Relaxed point defects in CuAl21S32 (P-4m2)

Each is one defect in a periodic cell, named by the atoms that it adds and removes. Nearby atoms may have rearranged, and its site needn't be the most stable one. Unless it was free, the lattice is the bulk crystal's, which may come from another functional.

One S vacancy (Al42Cu2S63, charge +2), relaxed in r2SCAN+rVV10:
107
Lattice="7.0134 7.0134 0 -7.0134 7.0134 0 0 0 19.8936" pbc="T T T"
Cu -0.003 7.014 0.006
Cu -0.003 14.022 0.006
S -1.887 3.505 1.135
S 1.876 3.506 1.139
S -1.882 10.519 1.133
S 1.875 10.519 1.135
Al -3.512 5.345 1.291
Al 3.504 5.35 1.282
Al -3.509 8.674 1.282
Al 3.501 8.679 1.291
S -5.165 7.01 1.38
S -1.859 7.01 1.374
S 1.848 7.014 1.38
S 5.155 7.014 1.374
Al -0.01 3.505 2.414
Al -0.003 10.519 2.416
S -0.015 1.683 3.739
S -3.518 5.321 3.703
S -0.015 5.327 3.739
S 3.502 5.327 3.686
S -3.511 8.697 3.686
S 3.496 8.702 3.703
Al -5.287 7.003 3.782
Al -1.753 7.014 3.776
Al 1.726 7.021 3.781
Al 5.261 7.009 3.776
S -0.014 8.709 3.755
S -0.014 12.328 3.755
Al -3.464 10.519 5.062
Al 3.492 10.519 5.118
S -5.359 7.022 6.092
S -1.702 7.028 6.093
S 1.655 7.001 6.092
S 5.312 6.996 6.093
Al -0.047 1.596 6.213
S 1.597 3.505 6.207
Al -0.047 5.415 6.213
Al -0.005 8.63 6.246
Al -0.005 12.407 6.246
S -1.608 3.505 6.326
S 1.59 10.519 6.338
S -1.625 10.519 6.355
Al 1.884 3.504 8.49
S 0.018 1.908 8.64
S 0.018 5.102 8.64
S -3.517 5.223 8.742
S 3.497 8.802 8.741
S -0.029 8.885 8.657
S -0.028 12.153 8.657
Al -1.953 3.505 8.85
S 3.42 5.179 8.797
S -3.593 8.844 8.795
Al -1.927 10.518 8.848
Al 1.92 10.519 8.854
Al -6.938 7.027 9.906
Al 0.075 6.996 9.905
Al -3.505 5.052 11.056
Al 3.735 5.365 11.055
Al -3.279 8.656 11.054
Al 3.507 8.97 11.055
S -1.781 3.504 11.172
S -1.955 10.517 11.21
S 1.78 10.518 11.184
S -1.77 6.937 11.262
S 1.898 6.95 11.272
S -5.116 7.075 11.273
S 5.243 7.085 11.261
S 3.493 5.4 13.535
S -3.521 8.622 13.536
S -3.502 5.416 13.562
S 3.512 8.608 13.562
Al -5.399 7.012 13.68
Al -1.599 6.978 13.693
Al 1.615 7.013 13.679
Al 5.415 7.046 13.691
S 0.021 1.696 13.814
S 0.021 5.315 13.814
S -0.007 8.675 13.801
S -0.008 12.361 13.8
Al -3.498 3.505 14.774
Al -3.494 10.518 14.774
Al 0.011 1.75 16.121
Al 0.011 5.26 16.121
S -5.32 7.013 16.149
S -1.687 7.009 16.148
S 1.693 7.01 16.149
S 5.327 7.014 16.147
Al 0.006 8.755 16.11
Al 0.006 12.282 16.109
S -1.687 3.505 16.194
S 1.711 3.505 16.197
S -1.688 10.519 16.186
S 1.694 10.518 16.184
Al -3.505 7.009 17.478
Al 3.509 7.015 17.477
S 0.002 1.852 18.514
S 0.002 5.158 18.514
S 0 8.865 18.507
S 0 12.172 18.507
Al -1.667 3.505 18.604
Al 1.669 3.506 18.608
Al -1.665 10.519 18.603
Al 1.666 10.518 18.599
S -3.508 5.132 18.754
S 3.508 5.134 18.753
S -3.506 8.89 18.754
S 3.505 8.892 18.754

One S vacancy (Al42Cu2S63, charge -2), loosely relaxed in r2SCAN+rVV10:
107
Lattice="7.0134 7.0134 0 -7.0134 7.0134 0 0 0 19.8936" pbc="T T T"
S 1.839 3.403 1.192
S -1.926 3.558 1.166
S -1.926 10.471 1.166
S 1.838 10.626 1.193
Al 3.484 5.301 1.272
Al 3.484 8.728 1.271
Al -3.668 5.568 1.364
S -1.838 7.014 1.406
S 1.824 7.015 1.37
S 5.089 7.015 1.382
Al -3.671 8.458 1.363
Al -0.047 3.501 2.412
Al -0.048 10.528 2.413
S 0.027 1.654 3.684
S -3.485 5.321 3.738
S 3.5 5.317 3.697
Al -5.197 7.014 3.703
S -3.485 8.707 3.737
S 3.5 8.713 3.697
S 0.026 12.375 3.685
S 0.002 5.319 3.753
Al -1.722 7.014 3.802
Al 1.737 7.015 3.762
Al 5.268 7.015 3.781
S 0.002 8.71 3.754
Al 3.505 3.526 5.118
Al 3.506 10.503 5.119
S -5.334 7.014 6.038
S -1.657 7.015 6.108
S 1.684 7.016 6.071
S 5.342 7.014 6.084
Al 0.014 1.607 6.225
Al 0.014 12.421 6.225
S -1.584 3.493 6.306
S 1.605 3.505 6.318
Al 0.014 5.396 6.256
Al 0.013 8.634 6.256
S -1.585 10.536 6.306
S 1.605 10.524 6.317
S 0.023 1.866 8.621
S 0.023 5.142 8.639
S 0.023 8.886 8.64
S 0.023 12.164 8.622
S -3.478 5.209 8.714
S 3.52 5.212 8.719
S -3.477 8.819 8.713
S 3.519 8.817 8.719
Al -1.904 3.498 8.859
Al 1.942 3.501 8.856
Al -1.903 10.531 8.859
Al 1.94 10.527 8.855
Al -6.978 7.015 9.941
Al 0.043 7.014 9.959
Al -3.48 5.097 11.04
Al 3.512 5.092 11.047
Al -3.48 8.932 11.04
Al 3.511 8.937 11.047
S -1.785 3.504 11.17
S 1.82 3.496 11.167
S -5.104 7.014 11.245
S 5.17 7.015 11.234
S -1.784 10.525 11.17
S 1.819 10.533 11.167
S -1.823 7.015 11.267
S 1.901 7.014 11.28
S -3.461 5.417 13.568
S 3.545 5.398 13.562
Al 5.465 7.014 13.596
S -3.461 8.612 13.568
S 3.545 8.631 13.562
Al -5.345 7.014 13.656
Al -1.557 7.014 13.664
Al 1.703 7.015 13.747
S 0.062 1.691 13.767
S 0.063 12.338 13.768
S 0.071 5.351 13.85
S 0.071 8.678 13.85
Al -3.502 3.515 14.781
Al -3.501 10.513 14.78
S 5.356 7.014 15.997
Al -0.012 1.75 16.075
S -5.297 7.014 16.142
Al -0.012 12.279 16.075
S -1.695 3.548 16.186
S 1.702 3.482 16.197
Al 0.101 5.316 16.157
S -1.645 7.014 16.15
Al 0.101 8.713 16.157
S -1.696 10.481 16.187
S 1.701 10.546 16.197
S 1.838 7.014 16.264
Al -3.469 7.014 17.47
Al 3.883 7.014 17.741
S -0.079 1.875 18.473
S -0.023 5.156 18.545
S -0.024 8.872 18.545
S -0.079 12.154 18.473
Al 1.631 3.454 18.635
Al -1.731 3.551 18.62
Al -1.731 10.478 18.62
Al 1.631 10.574 18.636
S 3.412 5.003 18.773
S -3.558 5.225 18.821
S -3.557 8.803 18.82
S 3.412 9.025 18.773
Cu 5.969 7.015 19.225
Cu -0.045 7.014 19.879

One Al vacancy (Al41Cu2S64, charge -3), relaxed in r2SCAN+rVV10:
107
Lattice="7.0134 7.0134 0 -7.0134 7.0134 0 0 0 19.8936" pbc="T T T"
Cu -0.033 7.014 0.04
S -1.904 3.518 1.114
S 1.836 3.527 1.134
S -1.904 10.509 1.114
S 1.836 10.5 1.134
S -5.179 7.014 1.208
Al 3.509 5.337 1.334
S 5.155 7.014 1.333
Al 3.509 8.691 1.334
Al -3.611 5.388 1.398
S -1.895 7.014 1.387
S 1.859 7.014 1.359
Al -3.611 8.639 1.398
Al -0.062 3.495 2.493
Al -0.062 10.532 2.493
S 0.037 1.714 3.724
S -3.482 5.283 3.715
S 3.523 5.347 3.697
S 0.004 5.362 3.739
Al 5.443 7.014 3.75
S -3.482 8.745 3.715
S 0.004 8.665 3.74
S 3.524 8.68 3.697
S 0.037 12.314 3.724
Al -1.866 7.014 3.833
Al 1.761 7.013 3.797
Al -3.452 3.527 5.083
Al -3.452 10.501 5.084
S -1.661 7.014 6.126
S 1.68 7.014 6.097
S 5.371 7.014 6.051
Al 0.122 1.543 6.167
Al 0.005 5.384 6.222
Al 0.005 8.643 6.223
Al 0.123 12.485 6.165
S -1.567 3.493 6.339
S 1.643 3.532 6.323
S -5.294 7.014 6.279
S -1.567 10.534 6.339
S 1.643 10.496 6.323
S -0.009 1.897 8.649
S 0.014 5.148 8.648
S 0.014 8.88 8.649
S -0.009 12.13 8.649
S -3.482 5.2 8.724
S 3.51 5.222 8.725
S -3.481 8.828 8.724
S 3.51 8.807 8.725
Al -1.894 3.486 8.832
Al 1.921 3.502 8.818
Al -1.893 10.542 8.833
Al 1.921 10.526 8.818
Al -6.999 7.013 9.894
Al 0.006 7.014 9.932
Al -3.502 5.077 11.01
Al 3.512 5.082 11.014
Al 3.512 8.945 11.014
Al -3.503 8.951 11.01
S -1.804 3.506 11.191
S 1.809 3.51 11.173
S -1.804 10.521 11.191
S 1.809 10.517 11.173
S -5.135 7.014 11.251
S -1.867 7.014 11.264
S 1.872 7.014 11.267
S 5.151 7.014 11.254
S -3.515 5.415 13.589
S 3.501 5.414 13.587
Al -5.395 7.014 13.621
Al -1.63 7.014 13.633
Al 1.616 7.014 13.631
Al 5.389 7.014 13.619
S -3.515 8.612 13.589
S 3.501 8.614 13.587
S -0.003 1.672 13.811
S -0.009 5.344 13.823
S -0.009 8.684 13.823
S -0.003 12.357 13.811
Al 3.495 3.506 14.775
Al 3.495 10.522 14.775
Al -0.008 1.744 16.111
Al -0.016 5.28 16.125
S 1.683 7.014 16.149
S 5.31 7.014 16.145
Al -0.016 8.748 16.125
Al -0.008 12.284 16.111
S -1.701 3.508 16.182
S 1.681 3.514 16.191
S -5.334 7.014 16.156
S -1.712 7.014 16.161
S -1.701 10.52 16.182
S 1.681 10.514 16.191
Al -3.531 7.014 17.516
Al 3.498 7.014 17.484
S -0.025 1.871 18.484
S -0.008 5.169 18.507
S -0.008 8.859 18.507
S -0.025 12.156 18.484
Al -1.691 3.524 18.622
Al 1.66 3.505 18.638
Al -1.691 10.504 18.622
Al 1.66 10.523 18.638
S -3.51 5.112 18.736
S 3.493 5.139 18.743
S -3.51 8.916 18.736
S 3.493 8.889 18.743
Cu 7.001 7.014 19.822

One Al vacancy (Al41Cu2S64, charge -2, atomic moments summing to 0.6 μB), relaxed in r2SCAN+rVV10:
107
Lattice="7.0134 7.0134 0 -7.0134 7.0134 0 0 0 19.8936" pbc="T T T"
Cu -0.032 7.014 0.044
S -1.898 3.518 1.137
S 1.843 3.525 1.145
S -1.898 10.51 1.137
S 1.843 10.503 1.145
S -5.181 7.014 1.247
Al 3.508 5.338 1.326
S 5.159 7.014 1.34
Al 3.508 8.689 1.326
Al -3.608 5.389 1.396
S -1.891 7.014 1.399
S 1.857 7.014 1.369
Al -3.608 8.638 1.396
Al -0.043 3.493 2.494
Al -0.043 10.535 2.494
S 0.039 1.698 3.746
S -3.488 5.298 3.736
S 0.007 5.354 3.75
S 3.526 5.35 3.699
Al 5.418 7.014 3.743
S -3.488 8.73 3.736
S 0.007 8.673 3.75
S 3.526 8.677 3.699
S 0.039 12.33 3.746
Al -1.844 7.014 3.826
Al 1.759 7.014 3.794
Al -3.461 3.519 5.07
Al -3.461 10.508 5.07
Al 0.038 1.632 6.146
S -1.656 7.014 6.125
S 1.693 7.014 6.097
S 5.387 7.014 6.055
Al 0.038 12.395 6.146
Al 0.015 5.395 6.226
S -5.287 7.014 6.214
Al 0.015 8.633 6.226
S -1.584 3.513 6.34
S 1.636 3.523 6.316
S -1.584 10.515 6.34
S 1.636 10.505 6.316
S 0.025 1.86 8.614
S 0.014 5.141 8.638
S 0.014 8.887 8.638
S 0.025 12.167 8.614
S -3.498 5.211 8.704
S 3.518 5.221 8.711
S -3.498 8.817 8.703
S 3.518 8.807 8.71
Al -1.901 3.494 8.815
Al 1.928 3.513 8.823
Al -1.901 10.534 8.815
Al 1.928 10.515 8.823
Al -7.003 7.014 9.928
Al 0.005 7.014 9.931
Al -3.502 5.087 11.011
Al 3.512 5.085 11.011
Al -3.502 8.941 11.011
Al 3.512 8.942 11.011
S -1.797 3.507 11.155
S 1.81 3.505 11.162
S -1.797 10.521 11.155
S 1.81 10.523 11.162
S -5.132 7.014 11.254
S -1.87 7.014 11.255
S 1.873 7.014 11.257
S 5.147 7.014 11.253
S -3.511 5.412 13.58
S 3.503 5.41 13.579
Al -5.395 7.014 13.634
Al -1.627 7.014 13.638
Al 1.616 7.014 13.633
Al 5.389 7.014 13.63
S -3.511 8.615 13.58
S 3.503 8.617 13.578
S -0.003 1.673 13.813
S -0.007 5.342 13.82
S -0.008 8.685 13.82
S -0.003 12.355 13.813
Al 3.496 3.506 14.779
Al 3.496 10.521 14.778
Al -0.01 1.745 16.115
Al -0.016 5.279 16.125
Al -0.016 8.749 16.125
Al -0.01 12.283 16.115
S -1.702 3.509 16.19
S 1.681 3.513 16.196
S -5.333 7.014 16.162
S -1.712 7.014 16.164
S 1.684 7.014 16.151
S 5.309 7.014 16.151
S -1.702 10.519 16.191
S 1.681 10.515 16.196
Al -3.528 7.014 17.52
Al 3.497 7.014 17.488
S -0.024 1.87 18.495
S -0.007 5.168 18.515
S -0.007 8.86 18.515
S -0.024 12.157 18.495
Al -1.688 3.524 18.626
Al 1.661 3.503 18.636
Al -1.688 10.503 18.627
Al 1.661 10.525 18.636
S -3.508 5.115 18.754
S 3.494 5.137 18.754
S -3.508 8.913 18.754
S 3.494 8.89 18.754
Cu -7.008 7.014 19.843

One interstitial S atom (Al42Cu2S65, charge -2), loosely relaxed in r2SCAN+rVV10:
109
Lattice="7.0134 7.0134 0 -7.0134 7.0134 0 0 0 19.8936" pbc="T T T"
Cu 0.003 13.751 0.256
S -0.01 2.043 0.477
S -1.815 10.542 1.148
S 1.814 10.543 1.15
S -2.113 3.689 1.32
S 2.112 3.685 1.32
Al -3.548 5.409 1.324
Al 3.547 5.412 1.313
S -1.846 7.054 1.406
S 1.849 7.057 1.405
Al -3.464 8.747 1.366
Al 3.471 8.75 1.366
S -5.111 7.005 1.523
S 5.114 7.004 1.526
Al -0.002 3.386 2.304
Al -0.001 10.517 2.467
S 0.001 5.275 3.727
S -3.53 5.344 3.802
S 3.531 5.339 3.798
Al -1.72 6.97 3.804
Al 1.724 6.969 3.803
S -3.475 8.704 3.772
S 0.002 8.693 3.785
S 3.478 8.704 3.772
S 0.002 12.329 3.811
S 0.001 1.692 3.86
Al -5.262 7.025 3.885
Al 5.263 7.023 3.885
Al -3.507 3.517 5.161
Al 3.51 3.517 5.162
S -1.664 6.998 6.106
S 1.668 6.997 6.106
Al 0.002 5.378 6.242
S -5.338 7.009 6.169
S 5.34 7.007 6.168
Al 0.001 1.612 6.288
S -1.597 3.502 6.346
S 1.6 3.501 6.346
Al 0.003 8.615 6.27
S -1.59 10.51 6.346
S 1.595 10.51 6.346
Al 0.002 12.401 6.285
S 0.003 5.139 8.64
S 0.002 8.881 8.643
S 0.002 1.878 8.657
S -3.499 5.208 8.703
S 3.504 5.208 8.703
S -3.5 8.814 8.712
S 3.505 8.814 8.713
S 0.002 12.145 8.653
Al -1.921 3.505 8.849
Al 1.926 3.505 8.849
Al -1.922 10.518 8.851
Al 1.928 10.519 8.851
Al -7.011 7.011 9.937
Al 0.002 7.01 9.939
Al -3.497 5.091 11.015
Al 3.503 5.091 11.015
Al -3.491 8.939 11.028
Al 3.496 8.94 11.029
S -1.803 3.505 11.159
S 1.808 3.504 11.158
S -5.119 7.003 11.201
S -1.861 7.021 11.24
S 1.865 7.022 11.24
S 5.124 7.004 11.202
S -1.796 10.525 11.16
S 1.801 10.526 11.16
S 0.003 1.652 13.519
S -3.493 5.421 13.487
S 3.499 5.422 13.484
S -3.487 8.627 13.54
S 3.493 8.629 13.541
Al -5.367 6.969 13.575
Al -1.614 7.036 13.641
Al 1.619 7.037 13.64
Al 5.372 6.969 13.577
S 0.002 5.377 13.81
S 0.002 8.708 13.809
S 0.003 12.336 13.755
Al -3.526 3.544 14.727
Al 3.532 3.544 14.721
Al 0.017 2.046 15.665
S -5.258 6.968 15.99
S 5.26 6.963 15.987
S -1.752 3.594 16.094
S 1.763 3.593 16.088
Al 0.01 5.274 16.132
Al 0.002 8.777 16.12
Al 0.002 12.361 16.074
S -1.68 7.036 16.176
S 1.687 7.039 16.175
S -1.679 10.536 16.182
S 1.684 10.538 16.183
Al -3.56 6.998 17.45
Al 3.568 6.999 17.45
S -0.008 1.676 17.797
S -0.002 8.888 18.521
S 0.007 12.204 18.512
S 0.01 5.001 18.568
Al -1.694 10.578 18.597
Al 1.697 10.571 18.598
Al -1.461 3.178 18.84
S -3.534 5.175 18.772
S 3.554 5.185 18.774
S -3.561 8.884 18.796
S 3.553 8.885 18.796
Al 1.432 3.143 18.879
Cu 0.002 6.962 19.878

One interstitial S atom (Al42Cu2S65, charge -1, atomic moments summing to 0.8 μB), loosely relaxed in r2SCAN+rVV10:
109
Lattice="7.0134 7.0134 0 -7.0134 7.0134 0 0 0 19.8936" pbc="T T T"
Cu 0.002 6.981 0.015
S -0.004 2.154 0.526
S -1.816 10.561 1.14
S 1.82 10.562 1.14
S -2.105 3.721 1.326
S 2.108 3.72 1.325
Al -3.565 5.435 1.316
Al 3.567 5.435 1.315
S -1.858 7.073 1.405
S 1.862 7.073 1.404
Al -3.473 8.767 1.367
Al 3.477 8.767 1.366
S -5.143 7.047 1.452
S 5.146 7.045 1.453
Al 0.002 3.454 2.401
Al 0.002 10.529 2.464
S 0.002 5.316 3.746
S -3.542 5.375 3.774
S 3.545 5.374 3.774
Al -1.729 7.003 3.811
Al 1.733 7.003 3.81
S -3.486 8.72 3.758
S 0.002 8.712 3.777
S 3.489 8.72 3.758
S 0.002 12.356 3.785
S 0.001 1.709 3.867
Al -5.275 7.044 3.874
Al 5.278 7.043 3.874
Al -3.511 3.541 5.158
Al 3.514 3.541 5.158
S -1.668 7.017 6.108
S 1.672 7.017 6.108
S -5.337 7.018 6.16
S 5.34 7.018 6.16
Al 0.002 1.619 6.299
S -1.598 3.518 6.335
S 1.602 3.518 6.335
Al 0.002 5.398 6.266
Al 0.002 8.631 6.276
S -1.589 10.525 6.334
S 1.592 10.525 6.334
Al 0.002 12.415 6.288
S 0.002 5.139 8.646
S 0.002 8.884 8.647
S 0.002 1.88 8.658
S -3.499 5.204 8.709
S 3.503 5.204 8.709
S -3.499 8.811 8.708
S 3.503 8.81 8.708
S 0.002 12.142 8.653
Al -1.925 3.501 8.853
Al 1.929 3.501 8.853
Al -1.923 10.516 8.857
Al 1.927 10.516 8.857
Al 0.002 7.01 9.947
Al 0.002 14.018 9.937
Al -3.493 5.074 11.019
Al 3.497 5.074 11.019
Al -3.492 8.927 11.024
Al 3.497 8.927 11.024
S -1.802 3.488 11.165
S 1.806 3.489 11.165
S -5.115 6.99 11.204
S 5.119 6.99 11.205
S -1.8 10.513 11.169
S 1.805 10.513 11.169
S -1.864 7.006 11.25
S 1.868 7.006 11.25
S -3.487 5.39 13.522
S 3.491 5.391 13.522
S 0.002 1.63 13.554
Al -5.369 6.948 13.559
Al 5.373 6.949 13.559
Al -1.614 7.005 13.639
Al 1.618 7.005 13.639
S -3.495 8.597 13.559
S 3.5 8.597 13.56
S 0.002 12.309 13.748
S 0.002 5.337 13.817
S 0.002 8.678 13.82
Al -3.497 3.502 14.748
Al 3.502 3.503 14.747
Al 0.007 1.822 15.735
S -5.283 6.948 16.007
S 5.288 6.948 16.007
Al 0.002 12.292 16.049
S -1.714 3.503 16.146
S 1.719 3.504 16.145
Al 0.002 5.214 16.125
Al 0.002 8.733 16.121
S -1.681 6.993 16.182
S 1.685 6.993 16.182
S -1.687 10.504 16.189
S 1.691 10.504 16.189
Al -3.551 6.992 17.445
Al 3.555 6.992 17.445
S 0.002 1.649 17.93
S 0.001 8.878 18.523
S 0.002 12.176 18.487
S 0.002 5.027 18.572
Al -1.706 10.542 18.596
Al 1.709 10.542 18.596
Al -1.513 3.263 18.83
Al 1.512 3.26 18.837
S -3.527 5.159 18.762
S 3.531 5.16 18.763
S -3.556 8.881 18.796
S 3.559 8.881 18.796
Cu 0.005 0.042 19.747

One interstitial Al atom (Al43Cu2S64, charge +3), loosely relaxed in r2SCAN+rVV10:
109
Lattice="7.0134 7.0134 0 -7.0134 7.0134 0 0 0 19.8936" pbc="T T T"
S -1.879 3.504 1.147
S 1.879 3.509 1.146
S -1.879 10.522 1.147
S 1.879 10.518 1.147
Al -3.507 5.337 1.242
Al -3.507 8.689 1.241
Al 3.507 5.35 1.266
S -5.161 7.013 1.331
S -1.853 7.013 1.331
Al 3.506 8.677 1.266
S 1.847 7.013 1.382
S 5.166 7.013 1.382
Al 0 3.507 2.411
Al 0 10.52 2.412
S -3.507 5.333 3.69
S 3.507 5.333 3.698
Al -5.259 7.014 3.665
Al -1.755 7.013 3.665
S -3.507 8.694 3.69
S 3.507 8.693 3.698
S 0.024 1.683 3.771
S -0.024 5.331 3.771
Al 1.732 7.013 3.761
Al 5.28 7.014 3.761
S -0.024 8.696 3.771
S 0.024 12.344 3.771
Al 3.507 3.528 5.073
Al 3.507 10.498 5.073
S -5.341 7.013 6.083
S -1.673 7.013 6.083
S 1.637 7.013 6.082
S 5.377 7.013 6.082
Al -0.065 1.691 6.247
Al 0.065 5.322 6.247
Al 0.064 8.704 6.246
Al -0.065 12.335 6.246
S -1.615 3.532 6.32
S 1.615 3.481 6.32
S -1.615 10.495 6.32
S 1.615 10.545 6.32
Al -3.507 7.013 7.432
S 0.022 1.86 8.629
S -0.023 5.153 8.629
S -0.023 8.874 8.628
S 0.023 12.166 8.628
S -3.507 5.213 8.718
S 3.507 5.168 8.704
S -3.507 8.814 8.718
S 3.506 8.858 8.704
Al -1.842 3.439 8.867
Al 1.842 3.574 8.867
Al 1.841 10.452 8.867
Al -1.842 10.588 8.867
Al 0.014 7.013 10
Al 6.999 7.013 10
Al 3.507 5.085 11.057
Al 3.507 8.941 11.057
S -1.807 3.541 11.151
S 1.806 3.472 11.151
Al -3.507 5.12 11.196
S 1.888 7.013 11.242
S 5.125 7.013 11.243
Al -3.507 8.906 11.196
S -1.807 10.485 11.151
S 1.806 10.554 11.151
S -5.13 7.013 11.261
S -1.884 7.013 11.261
S -3.507 5.419 13.601
S 3.507 5.408 13.553
S -3.507 8.607 13.601
S 3.507 8.619 13.553
Al -5.419 7.013 13.681
Al -1.595 7.013 13.68
Al 1.618 7.013 13.651
Al 5.395 7.013 13.651
S -0.005 1.679 13.795
S 0.005 5.334 13.795
S 0.005 8.693 13.795
S -0.005 12.347 13.795
Al 3.507 3.523 14.783
Al 3.506 10.503 14.783
Al -0.008 1.742 16.1
Al 0.008 5.271 16.1
S 1.693 7.013 16.143
S 5.32 7.013 16.143
Al 0.008 8.755 16.1
Al -0.008 12.285 16.1
S -1.689 3.507 16.189
S 1.689 3.507 16.189
S -5.333 7.013 16.155
S -1.681 7.013 16.155
S -1.689 10.52 16.189
S 1.688 10.52 16.189
Al -3.507 7.013 17.461
Al 3.507 7.013 17.466
S -0.001 1.855 18.512
S 0.001 5.158 18.511
S 0.001 8.869 18.512
S -0.001 12.171 18.512
Al -1.662 3.503 18.583
Al 1.661 3.51 18.583
Al -1.662 10.523 18.583
Al 1.661 10.517 18.583
S -3.507 5.126 18.745
S -3.507 8.901 18.745
S 3.507 5.134 18.759
S 3.507 8.892 18.759
Cu 0.02 7.013 19.873
Cu 6.993 7.013 19.873

S in place of one Cu atom (Al42CuS65, charge +1), loosely relaxed in r2SCAN+rVV10:
108
Lattice="7.0134 7.0134 0 -7.0134 7.0134 0 0 0 19.8936" pbc="T T T"
Cu 0.001 7.007 0.032
S -0.009 0.519 0.594
S -1.857 3.479 1.119
S 1.856 3.478 1.118
S -1.849 10.527 1.122
S 1.847 10.529 1.123
Al -3.462 5.236 1.281
Al 3.462 5.234 1.278
Al -3.456 8.76 1.307
Al 3.455 8.765 1.307
S -1.905 7.003 1.368
S 1.909 7.003 1.367
S -5.108 6.996 1.504
S 5.115 6.999 1.499
Al -0.001 3.463 2.453
Al -0.001 10.534 2.471
S -3.514 5.32 3.691
S 0.002 5.318 3.713
S 3.519 5.322 3.689
S -3.497 8.719 3.71
S 0.002 8.684 3.72
S 3.501 8.719 3.71
S 0.001 1.672 3.806
Al -1.736 7.003 3.799
Al 1.739 7.002 3.798
S 0 12.366 3.766
Al -5.245 7.029 3.932
Al 5.248 7.031 3.935
Al -3.511 3.514 5.162
Al 3.515 3.514 5.16
S -1.674 7.005 6.08
S 1.677 7.005 6.079
S -5.332 7.008 6.176
S 5.333 7.009 6.179
Al 0.002 1.627 6.329
S -1.592 3.509 6.307
S 1.595 3.51 6.305
Al 0.002 5.387 6.28
Al 0.002 8.623 6.281
S -1.584 10.516 6.305
S 1.586 10.516 6.305
Al 0.001 12.394 6.324
S 0.001 5.132 8.636
S 0.001 8.882 8.635
S 0.001 1.886 8.665
S -3.511 5.204 8.703
S 3.512 5.204 8.703
S -3.508 8.814 8.701
S 3.51 8.814 8.701
S 0.001 12.133 8.664
Al -1.93 3.509 8.876
Al 1.932 3.509 8.876
Al -1.927 10.51 8.878
Al 1.929 10.51 8.878
Al 0.001 7.007 9.941
Al 0.001 14.02 9.952
Al -3.51 5.081 11.022
Al 3.511 5.081 11.022
Al -3.508 8.931 11.022
Al 3.51 8.931 11.022
S -1.804 3.504 11.18
S 1.805 3.504 11.18
S -5.133 7.003 11.232
S -1.878 7.006 11.228
S 1.879 7.006 11.228
S 5.134 7.002 11.231
S -1.802 10.508 11.182
S 1.803 10.508 11.182
S -3.508 5.414 13.556
S 3.507 5.415 13.556
Al -5.394 6.996 13.596
Al -1.618 7.006 13.589
Al 1.617 7.006 13.589
Al 5.393 6.996 13.596
S -3.512 8.592 13.555
S 3.511 8.592 13.554
S -0.001 1.666 13.739
S 0 5.334 13.78
S -0.001 8.677 13.78
S 0 12.34 13.791
Al -3.502 10.51 14.708
Al 3.5 10.509 14.707
Al -0.002 1.741 15.998
S -1.699 3.517 16.142
S 1.697 3.516 16.143
Al -0.001 5.283 16.067
S -5.332 7.007 16.129
S -1.695 7.004 16.134
S 1.694 7.004 16.134
S 5.329 7.007 16.129
Al -0.001 8.73 16.068
S -1.705 10.485 16.147
S 1.704 10.486 16.147
Al 0 12.252 16.083
Al -3.517 7.023 17.434
Al 3.514 7.022 17.435
S -0.004 1.957 18.362
S 0 12.111 18.434
Al -1.69 3.558 18.517
Al 1.686 3.556 18.518
S -0.001 5.186 18.504
S 0 8.823 18.503
Al -1.638 10.498 18.523
Al 1.638 10.498 18.523
S -3.526 5.137 18.748
S 3.525 5.135 18.748
S -3.519 8.893 18.76
S 3.517 8.893 18.76
